Relaxed structures from a DFT study of these cases:
- a parallel bilayer of WSe2 in AbA BcB stacking; under a vertical pressure of 8 GPa, sites lettered from the bottom, anions in capitals
- a parallel bilayer of WSe2 midway between AbA BcB and AbA CaC stacking; under a vertical pressure of 8 GPa, sites lettered from the bottom, anions in capitals
- a parallel bilayer of WSe2 in AbA AbA stacking; under a vertical pressure of 8 GPa, sites lettered from the bottom, anions in capitals
- a parallel bilayer of WSe2 sliding from AbA BcB to AbA CaC stacking; under a vertical pressure of 8 GPa, sites lettered from the bottom, anions in capitals
- a parallel bilayer of WSe2 with its upper layer shifted 1/6 of the cell's long diagonal from AbA AbA stacking; under a vertical pressure of 8 GPa, sites lettered from the bottom, anions in capitals
- a parallel bilayer of WSe2 with its upper layer shifted 5/12 of the cell's long diagonal from AbA AbA stacking; under a vertical pressure of 8 GPa, sites lettered from the bottom, anions in capitals

They can include metastable forms, forms that only their symmetry keeps from distorting, and reference structures, such as a clean host or a free molecule. Many lattices were held, and may come from another functional.

A free-standing sheet (4 Se and 2 W atoms), relaxed in r2SCAN+rVV10 under a vertical pressure of 8 GPa:
6
Lattice="2.8606 -1.6516 0 2.8606 1.6516 0 0 0 24" pbc="T T F"
Se 0 0 7.063
W 1.907 0 8.705
Se 0 0 10.353
Se 0 0 13.647
W 1.907 0 15.295
Se 0 0 16.937

A free-standing sheet (4 Se and 2 W atoms), relaxed in r2SCAN+rVV10 with the layers' lateral shift held under a vertical pressure of 8 GPa:
6
Lattice="2.8606 -1.6516 0 2.8606 1.6516 0 0 0 24" pbc="T T F"
Se 0.012 0 7.189
W 1.909 0 8.831
Se 5.708 0 10.478
Se 0.967 0 13.522
W 2.859 0 15.169
Se 0.942 0 16.811

A free-standing sheet (4 Se and 2 W atoms), relaxed in r2SCAN+rVV10 under a vertical pressure of 8 GPa:
6
Lattice="2.8606 -1.6516 0 2.8606 1.6516 0 0 0 24" pbc="T T F"
Se 0 0 7.344
W 1.907 0 8.985
Se 0 0 10.633
Se 1.907 0 13.369
W 3.814 0 15.013
Se 1.907 0 16.656

A free-standing sheet (4 Se and 2 W atoms), relaxed in r2SCAN+rVV10 with the layers' lateral shift held under a vertical pressure of 8 GPa:
6
Lattice="2.8606 -1.6516 0 2.8606 1.6516 0 0 0 24" pbc="T T F"
Se 5.717 0 7.318
W 1.907 0 8.96
Se 0.005 0 10.607
Se 2.379 0 13.394
W 4.292 0 15.039
Se 2.387 0 16.682

A free-standing sheet (4 Se and 2 W atoms), relaxed in r2SCAN+rVV10 with the layers' lateral shift held under a vertical pressure of 8 GPa:
6
Lattice="2.8606 -1.6516 0 2.8606 1.6516 0 0 0 24" pbc="T T F"
Se 5.72 0 7.297
W 1.908 0 8.939
Se 0 0 10.585
Se 2.861 0 13.415
W 4.768 0 15.061
Se 2.86 0 16.703

A free-standing sheet (4 Se and 2 W atoms), relaxed in rev-vdW-DF2 under a vertical pressure of 8 GPa:
6
Lattice="2.857 -1.6495 0 2.857 1.6495 0 0 0 24" pbc="T T F"
Se 0 0 7.05
W 1.905 0 8.709
Se 0 0 10.376
Se 0 0 13.624
W 1.905 0 15.291
Se 0 0 16.95

A free-standing sheet (4 Se and 2 W atoms), relaxed in rev-vdW-DF2 with the layers' lateral shift held under a vertical pressure of 8 GPa:
6
Lattice="2.857 -1.6495 0 2.857 1.6495 0 0 0 24" pbc="T T F"
Se 0.013 0 7.176
W 1.906 0 8.836
Se 5.699 0 10.502
Se 0.966 0 13.498
W 2.855 0 15.164
Se 0.94 0 16.824

A free-standing sheet (4 Se and 2 W atoms), relaxed in rev-vdW-DF2 under a vertical pressure of 8 GPa:
6
Lattice="2.857 -1.6495 0 2.857 1.6495 0 0 0 24" pbc="T T F"
Se 0 0 7.339
W 1.905 0 8.998
Se 0 0 10.665
Se 1.905 0 13.337
W 3.809 0 15
Se 1.905 0 16.66

A free-standing sheet (4 Se and 2 W atoms), relaxed in rev-vdW-DF2 with the layers' lateral shift held under a vertical pressure of 8 GPa:
6
Lattice="2.857 -1.6495 0 2.857 1.6495 0 0 0 24" pbc="T T F"
Se 5.709 0 7.312
W 1.905 0 8.971
Se 0.005 0 10.638
Se 2.376 0 13.363
W 4.286 0 15.027
Se 2.385 0 16.687

A free-standing sheet (4 Se and 2 W atoms), relaxed in rev-vdW-DF2 with the layers' lateral shift held under a vertical pressure of 8 GPa:
6
Lattice="2.857 -1.6495 0 2.857 1.6495 0 0 0 24" pbc="T T F"
Se 5.713 0 7.29
W 1.905 0 8.949
Se 0.001 0 10.615
Se 2.858 0 13.385
W 4.762 0 15.051
Se 2.856 0 16.71

A free-standing sheet (4 Se and 2 W atoms), relaxed in optB86b-vdW under a vertical pressure of 8 GPa:
6
Lattice="2.855 -1.6483 0 2.855 1.6483 0 0 0 24" pbc="T T F"
Se 0 0 7.047
W 1.903 0 8.708
Se 0 0 10.375
Se 0 0 13.625
W 1.903 0 15.292
Se 0 0 16.953

A free-standing sheet (4 Se and 2 W atoms), relaxed in optB86b-vdW with the layers' lateral shift held under a vertical pressure of 8 GPa:
6
Lattice="2.855 -1.6483 0 2.855 1.6483 0 0 0 24" pbc="T T F"
Se 0.013 0 7.173
W 1.905 0 8.833
Se 5.696 0 10.5
Se 0.965 0 13.5
W 2.853 0 15.166
Se 0.94 0 16.827

A free-standing sheet (4 Se and 2 W atoms), relaxed in optB86b-vdW under a vertical pressure of 8 GPa:
6
Lattice="2.855 -1.6483 0 2.855 1.6483 0 0 0 24" pbc="T T F"
Se 0 0 7.336
W 1.903 0 8.995
Se 0 0 10.663
Se 1.903 0 13.34
W 3.807 0 15.003
Se 1.903 0 16.664

A free-standing sheet (4 Se and 2 W atoms), relaxed in optB86b-vdW with the layers' lateral shift held under a vertical pressure of 8 GPa:
6
Lattice="2.855 -1.6483 0 2.855 1.6483 0 0 0 24" pbc="T T F"
Se 5.705 0 7.309
W 1.903 0 8.968
Se 0.005 0 10.636
Se 2.375 0 13.366
W 4.283 0 15.03
Se 2.383 0 16.691

A free-standing sheet (4 Se and 2 W atoms), relaxed in optB86b-vdW with the layers' lateral shift held under a vertical pressure of 8 GPa:
6
Lattice="2.855 -1.6483 0 2.855 1.6483 0 0 0 24" pbc="T T F"
Se 5.709 0 7.286
W 1.904 0 8.946
Se 0.001 0 10.612
Se 2.856 0 13.388
W 4.759 0 15.054
Se 2.854 0 16.714

A free-standing sheet (4 Se and 2 W atoms), relaxed in LDA under a vertical pressure of 8 GPa:
6
Lattice="2.8167 -1.6262 0 2.8167 1.6262 0 0 0 24" pbc="T T F"
Se 0 0 7.091
W 1.878 0 8.738
Se 0 0 10.391
Se 0 0 13.609
W 1.878 0 15.262
Se 0 0 16.909

A free-standing sheet (4 Se and 2 W atoms), relaxed in LDA with the layers' lateral shift held under a vertical pressure of 8 GPa:
6
Lattice="2.8167 -1.6262 0 2.8167 1.6262 0 0 0 24" pbc="T T F"
Se 0.013 0 7.224
W 1.879 0 8.87
Se 5.62 0 10.523
Se 0.952 0 13.477
W 2.815 0 15.13
Se 0.927 0 16.776

A free-standing sheet (4 Se and 2 W atoms), relaxed in LDA under a vertical pressure of 8 GPa:
6
Lattice="2.8167 -1.6262 0 2.8167 1.6262 0 0 0 24" pbc="T T F"
Se 0 0 7.399
W 1.878 0 9.043
Se 0 0 10.699
Se 1.878 0 13.304
W 3.756 0 14.954
Se 1.878 0 16.601

A free-standing sheet (4 Se and 2 W atoms), relaxed in LDA with the layers' lateral shift held under a vertical pressure of 8 GPa:
6
Lattice="2.8167 -1.6262 0 2.8167 1.6262 0 0 0 24" pbc="T T F"
Se 5.628 0 7.37
W 1.878 0 9.015
Se 0.006 0 10.67
Se 2.343 0 13.332
W 4.226 0 14.983
Se 2.351 0 16.63

A free-standing sheet (4 Se and 2 W atoms), relaxed in LDA with the layers' lateral shift held under a vertical pressure of 8 GPa:
6
Lattice="2.8167 -1.6262 0 2.8167 1.6262 0 0 0 24" pbc="T T F"
Se 5.632 0 7.346
W 1.878 0 8.992
Se 0.001 0 10.645
Se 2.818 0 13.355
W 4.695 0 15.008
Se 2.815 0 16.654

A free-standing sheet (4 Se and 2 W atoms), relaxed in r2SCAN+rVV10 with the layers' lateral shift held under a vertical pressure of 8 GPa:
6
Lattice="2.8606 -1.6516 0 2.8606 1.6516 0 0 0 24" pbc="T T F"
Se 2.86 1.64 7.252
W 1.907 -0.002 8.894
Se 2.861 -1.639 10.541
Se 2.861 0.4 13.459
W 4.768 0.415 15.106
Se 2.86 0.424 16.748
